Relaxed structures from a DFT study of CpH adsorbed on bare CoSi2(111), ending in a Si-Co-Si trilayer

They can include metastable forms and reference structures, such as a clean host or a free molecule. Learned potentials proposed many of the starting structures, and made any amorphous part.

A slab (C5Co27H6Si54), relaxed in r2SCAN+rVV10 with the first 27 atoms held:
92
Lattice="11.2586 0 0 -5.6293 9.7502 0 0 0 29" pbc="T T F"
Si 0 0 5
Si 3.753 0 5
Si 7.506 0 5
Si -1.876 3.25 5
Si 1.876 3.25 5
Si 5.629 3.25 5
Si -3.753 6.5 5
Si 0 6.5 5
Si 3.753 6.5 5
Co 0 2.167 5.766
Co 3.753 2.167 5.766
Co 7.506 2.167 5.766
Co -1.876 5.417 5.766
Co 1.876 5.417 5.766
Co 5.629 5.417 5.766
Co -3.753 8.667 5.766
Co 0 8.667 5.766
Co 3.753 8.667 5.766
Si 1.876 1.083 6.532
Si 5.629 1.083 6.532
Si 9.382 1.083 6.532
Si 0 4.333 6.532
Si 3.753 4.333 6.532
Si 7.506 4.333 6.532
Si -1.876 7.583 6.532
Si 1.876 7.583 6.532
Si 5.629 7.583 6.532
Si 0.03 2.166 8.04
Si 3.741 2.158 8.046
Si 7.497 2.157 8.047
Si -1.859 5.439 8.04
Si 1.867 5.409 8.036
Si 5.631 5.42 8.032
Si -3.758 8.661 8.04
Si -0.011 8.658 8.046
Si 3.759 8.661 8.032
Co 9.4 1.089 8.813
Co 0.006 4.333 8.831
Co 3.744 4.329 8.839
Co 7.524 4.338 8.811
Co 1.872 7.574 8.841
Co 5.618 7.572 8.828
Co 1.896 1.068 8.873
Co 5.603 1.065 8.925
Co -1.875 7.601 8.873
Si 5.637 3.273 9.511
Si 1.902 9.742 9.514
Si 1.875 3.244 9.62
Si -1.862 3.253 9.602
Si -3.753 6.5 9.611
Si -0.002 6.494 9.623
Si 3.745 6.491 9.622
Si -5.625 9.742 9.612
Si -1.901 9.73 9.731
Si 9.411 1.095 11.091
Si 0.018 4.337 11.12
Si 3.739 4.346 11.137
Si 7.538 4.337 11.089
Si 5.586 7.549 11.085
Si 1.888 7.551 11.139
Si 1.884 1.073 11.177
Si -1.877 7.582 11.177
Si 5.515 1.006 11.26
Co 7.518 0.007 11.759
Co 5.649 3.245 11.754
Co 11.23 0.004 11.907
Co 1.893 3.234 11.911
Co -1.851 3.258 11.905
Co -0.002 6.514 11.915
Co 3.739 6.484 11.942
Co 7.499 6.459 11.906
Co -2.011 9.665 12.187
Si 7.537 2.179 12.389
Si 5.628 5.394 12.514
Si -3.941 8.55 12.482
Si 3.74 8.668 12.515
Si -0.002 2.17 12.564
Si 3.81 2.246 12.648
Si -1.871 5.406 12.566
Si 1.856 5.401 12.578
Si 0.101 8.669 12.653
C 3.203 0.485 14.265
C -1.73 9.028 14.267
H 2.13 0.576 14.397
H 6.336 1.49 14.415
H -2.187 8.054 14.402
C 4.117 1.655 14.465
C -0.259 9.236 14.468
C 5.464 0.987 14.842
H 3.767 2.381 15.2
H 0.193 8.572 15.206
H 5.572 1.051 15.93

A slab (C5Co27H6Si54), relaxed in r2SCAN+rVV10 with the first 27 atoms held:
92
Lattice="11.2586 0 0 -5.6293 9.7502 0 0 0 29" pbc="T T F"
Si 0 0 5
Si 3.753 0 5
Si 7.506 0 5
Si -1.876 3.25 5
Si 1.876 3.25 5
Si 5.629 3.25 5
Si -3.753 6.5 5
Si 0 6.5 5
Si 3.753 6.5 5
Co 0 2.167 5.766
Co 3.753 2.167 5.766
Co 7.506 2.167 5.766
Co -1.876 5.417 5.766
Co 1.876 5.417 5.766
Co 5.629 5.417 5.766
Co -3.753 8.667 5.766
Co 0 8.667 5.766
Co 3.753 8.667 5.766
Si 1.876 1.083 6.532
Si 5.629 1.083 6.532
Si 9.382 1.083 6.532
Si 0 4.333 6.532
Si 3.753 4.333 6.532
Si 7.506 4.333 6.532
Si -1.876 7.583 6.532
Si 1.876 7.583 6.532
Si 5.629 7.583 6.532
Si -0.051 2.12 8.019
Si 3.819 2.128 8.029
Si 7.514 2.154 8.04
Si -1.93 5.447 8.034
Si 5.628 5.416 8.042
Si 1.891 5.483 8.019
Si -3.754 8.667 8.043
Si 0.014 8.664 8.04
Si 3.77 8.656 8.044
Co 7.489 4.331 8.834
Co -0.05 4.361 8.786
Co -1.884 7.597 8.835
Co 5.644 7.574 8.845
Co 1.896 1.097 8.892
Co 5.665 1.061 8.876
Co 9.386 1.062 8.889
Co 3.751 4.309 8.891
Co 1.897 7.589 8.888
Si 1.818 3.284 9.123
Si 9.366 3.253 9.549
Si 5.663 3.227 9.632
Si -3.739 6.491 9.638
Si -0.01 6.511 9.55
Si 3.785 6.505 9.629
Si -1.841 9.73 9.633
Si 5.64 9.718 9.628
Si 1.9 9.735 9.698
Si 0.036 4.31 11.116
Si 7.538 4.293 11.121
Si -1.828 7.572 11.121
Si 5.677 7.553 11.138
Si 1.92 0.93 11.194
Si 5.703 1.038 11.164
Si 9.437 1.022 11.2
Si 3.904 4.368 11.194
Si 1.954 7.562 11.2
Co 2 3.175 11.253
Co -1.801 3.212 11.819
Co 0.069 6.449 11.82
Co -3.698 6.466 11.937
Co 3.816 6.466 11.927
Co -5.571 9.707 11.926
Co 5.681 3.211 11.953
Co -1.819 9.72 11.954
Co 1.928 9.717 12.027
Si 3.752 2.164 12.411
Si -1.839 5.392 12.444
Si 0.184 2.202 12.497
Si 1.935 5.233 12.5
Si 7.579 2.173 12.565
Si 5.71 5.404 12.605
Si -3.704 8.599 12.606
Si 0.029 8.596 12.565
Si 3.829 8.619 12.612
H -0.349 4.527 14.299
C 0.656 2.545 14.383
C 1.871 4.647 14.385
C 2.105 2.323 14.655
C 2.786 3.502 14.656
C 0.506 4.033 14.76
H 2.535 1.351 14.863
H 3.843 3.613 14.866
H 0.008 1.876 14.955
H 2.124 5.541 14.961
H 0.382 4.103 15.847

A slab (C5Co27H6Si54), relaxed in rev-vdW-DF2 with the first 27 atoms held:
92
Lattice="11.3464 0 0 -5.6732 9.8263 0 0 0 29.2262" pbc="T T F"
Si 0 0 5.039
Si 3.782 0 5.039
Si 7.564 0 5.039
Si -1.891 3.275 5.039
Si 1.891 3.275 5.039
Si 5.673 3.275 5.039
Si -3.782 6.551 5.039
Si 0 6.551 5.039
Si 3.782 6.551 5.039
Co 0 2.184 5.811
Co 3.782 2.184 5.811
Co 7.565 2.184 5.811
Co -1.891 5.459 5.811
Co 1.891 5.459 5.811
Co 5.673 5.459 5.811
Co -3.782 8.735 5.811
Co 0 8.735 5.811
Co 3.782 8.735 5.811
Si 1.891 1.091 6.583
Si 5.673 1.091 6.583
Si 9.455 1.091 6.583
Si 0 4.367 6.583
Si 3.782 4.367 6.583
Si 7.564 4.367 6.583
Si -1.891 7.642 6.583
Si 1.891 7.642 6.583
Si 5.673 7.642 6.583
Si 0.033 2.183 8.102
Si 3.769 2.175 8.109
Si 7.553 2.173 8.111
Si -1.872 5.484 8.102
Si 1.879 5.45 8.096
Si 5.677 5.463 8.095
Si -3.786 8.729 8.102
Si -0.012 8.724 8.109
Si 3.791 8.731 8.094
Co 1.911 1.075 8.947
Co 9.476 1.101 8.882
Co 0.006 4.366 8.902
Co 3.773 4.365 8.908
Co 7.588 4.373 8.881
Co 1.888 7.631 8.909
Co 5.663 7.632 8.901
Co -1.891 7.662 8.947
Co 5.642 1.07 9.004
Si 5.684 3.3 9.588
Si 1.92 9.818 9.591
Si -1.874 3.28 9.69
Si 1.89 3.27 9.701
Si -3.782 6.55 9.698
Si -0.001 6.545 9.703
Si 3.775 6.542 9.706
Si -5.67 9.819 9.699
Si -1.92 9.804 9.824
Si 9.484 1.107 11.18
Si 0.024 4.374 11.212
Si 3.772 4.386 11.222
Si 7.6 4.369 11.178
Si 1.91 7.611 11.223
Si 5.627 7.607 11.177
Si 1.899 1.078 11.274
Si -1.894 7.643 11.274
Si 5.548 1.009 11.358
Co 5.695 3.269 11.847
Co 7.577 0.011 11.851
Co 11.313 0.007 12.01
Co -1.859 3.287 12.012
Co 1.916 3.258 12.008
Co 3.769 6.536 12.048
Co 7.558 6.505 12.009
Co 0.002 6.573 12.01
Co -2.041 9.732 12.307
Si 7.599 2.199 12.52
Si 5.67 5.432 12.65
Si -3.99 8.607 12.62
Si 3.764 8.739 12.649
Si 0.001 2.191 12.697
Si -1.881 5.45 12.698
Si 1.87 5.444 12.707
Si 3.848 2.27 12.76
Si 0.11 8.742 12.764
C 3.215 0.477 14.388
C -1.758 9.091 14.39
H 2.135 0.57 14.529
H 6.363 1.487 14.516
H -2.217 8.11 14.533
C 4.135 1.648 14.583
C -0.284 9.304 14.586
C 5.487 0.982 14.955
H 3.788 2.385 15.321
H 0.18 8.636 15.325
H 5.608 1.053 16.05

A slab (C5Co27H6Si54), relaxed in vdW-DF2 with the first 27 atoms held:
92
Lattice="11.6053 0 0 -5.8027 10.0505 0 0 0 29.8932" pbc="T T F"
Si 0 0 5.154
Si 3.869 0 5.154
Si 7.737 0 5.154
Si -1.934 3.35 5.154
Si 1.934 3.35 5.154
Si 5.802 3.35 5.154
Si -3.869 6.7 5.154
Si 0 6.7 5.154
Si 3.869 6.7 5.154
Co 0 2.234 5.944
Co 3.869 2.234 5.944
Co 7.737 2.234 5.944
Co -1.934 5.584 5.944
Co 1.934 5.584 5.944
Co 5.802 5.584 5.944
Co -3.869 8.934 5.944
Co 0 8.934 5.944
Co 3.869 8.934 5.944
Si 1.934 1.116 6.733
Si 5.802 1.116 6.733
Si 9.671 1.116 6.733
Si 0 4.466 6.733
Si 3.869 4.466 6.733
Si 7.737 4.466 6.733
Si -1.934 7.817 6.733
Si 1.934 7.817 6.733
Si 5.802 7.817 6.733
Si -0.005 2.252 8.277
Si 3.852 2.268 8.277
Si 7.788 2.256 8.285
Si -1.917 5.573 8.283
Si 1.92 5.568 8.286
Si 5.805 5.57 8.284
Si -3.909 8.901 8.285
Si 0.027 8.896 8.281
Si 3.868 8.924 8.287
Co 1.911 1.109 9.132
Co 5.849 1.14 9.081
Co 9.701 1.121 9.104
Co -0.002 4.459 9.122
Co 7.767 4.475 9.108
Co 5.778 7.788 9.142
Co 3.858 4.468 9.153
Co -1.941 7.808 9.163
Co 1.936 7.796 9.167
Si 3.904 0.032 9.558
Si 7.765 0.007 9.835
Si 5.824 3.363 9.849
Si 1.92 3.344 9.94
Si 7.719 6.675 9.944
Si 5.783 10.027 9.935
Si -1.925 3.341 9.956
Si 0.001 6.669 9.952
Si 3.859 6.681 10.006
Si 1.845 1.121 11.546
Si 5.777 1.068 11.53
Si 9.666 1.072 11.467
Si 0.006 4.43 11.495
Si 7.724 4.436 11.47
Si 3.835 4.45 11.543
Si 5.754 7.752 11.502
Si -1.941 7.663 11.572
Si 1.927 7.733 11.564
Co -2.018 9.949 11.777
Co 5.766 3.294 12.182
Co 1.899 9.993 12.165
Co 1.933 3.298 12.305
Co 9.673 3.316 12.317
Co 7.705 6.632 12.322
Co -0.014 6.652 12.32
Co 5.761 10.01 12.31
Co 3.852 6.654 12.397
Si -3.92 8.875 12.834
Si 7.746 2.207 12.862
Si 3.854 2.05 12.998
Si -0.022 2.202 13.047
Si 5.79 5.504 13.025
Si 3.825 8.919 13.014
Si -0.122 8.953 12.996
Si -1.953 5.529 13.065
Si 1.898 5.523 13.066
H 6.285 1.358 14.723
C 4.053 1.482 14.929
C -0.509 9.406 14.928
C 5.458 0.876 15.237
C 3.162 0.322 15.295
C -1.957 9.2 15.294
H 2.106 0.429 15.508
H 3.841 2.389 15.501
H -2.383 8.227 15.503
H 0.178 8.775 15.498
H 5.645 0.985 16.313

The free adsorbate (C5H6), relaxed in rev-vdW-DF2:
11
C5H6
C 1.298 -0.066 0.148
C 0.415 -1.082 0.288
C -0.968 -0.563 0.029
C -0.748 0.888 -0.278
C 0.576 1.156 -0.203
H 2.378 -0.133 0.273
H 0.641 -2.115 0.545
H -1.458 -1.093 -0.809
H -1.635 -0.706 0.899
H -1.545 1.589 -0.518
H 1.046 2.124 -0.374

The free adsorbate (C5H6), relaxed in vdW-DF2:
11
C5H6
C 1.302 -0.07 0.149
C 0.421 -1.087 0.289
C -0.978 -0.569 0.029
C -0.749 0.896 -0.279
C 0.575 1.161 -0.204
H 2.373 -0.131 0.273
H 0.647 -2.111 0.545
H -1.463 -1.092 -0.805
H -1.635 -0.71 0.896
H -1.539 1.592 -0.518
H 1.045 2.12 -0.374
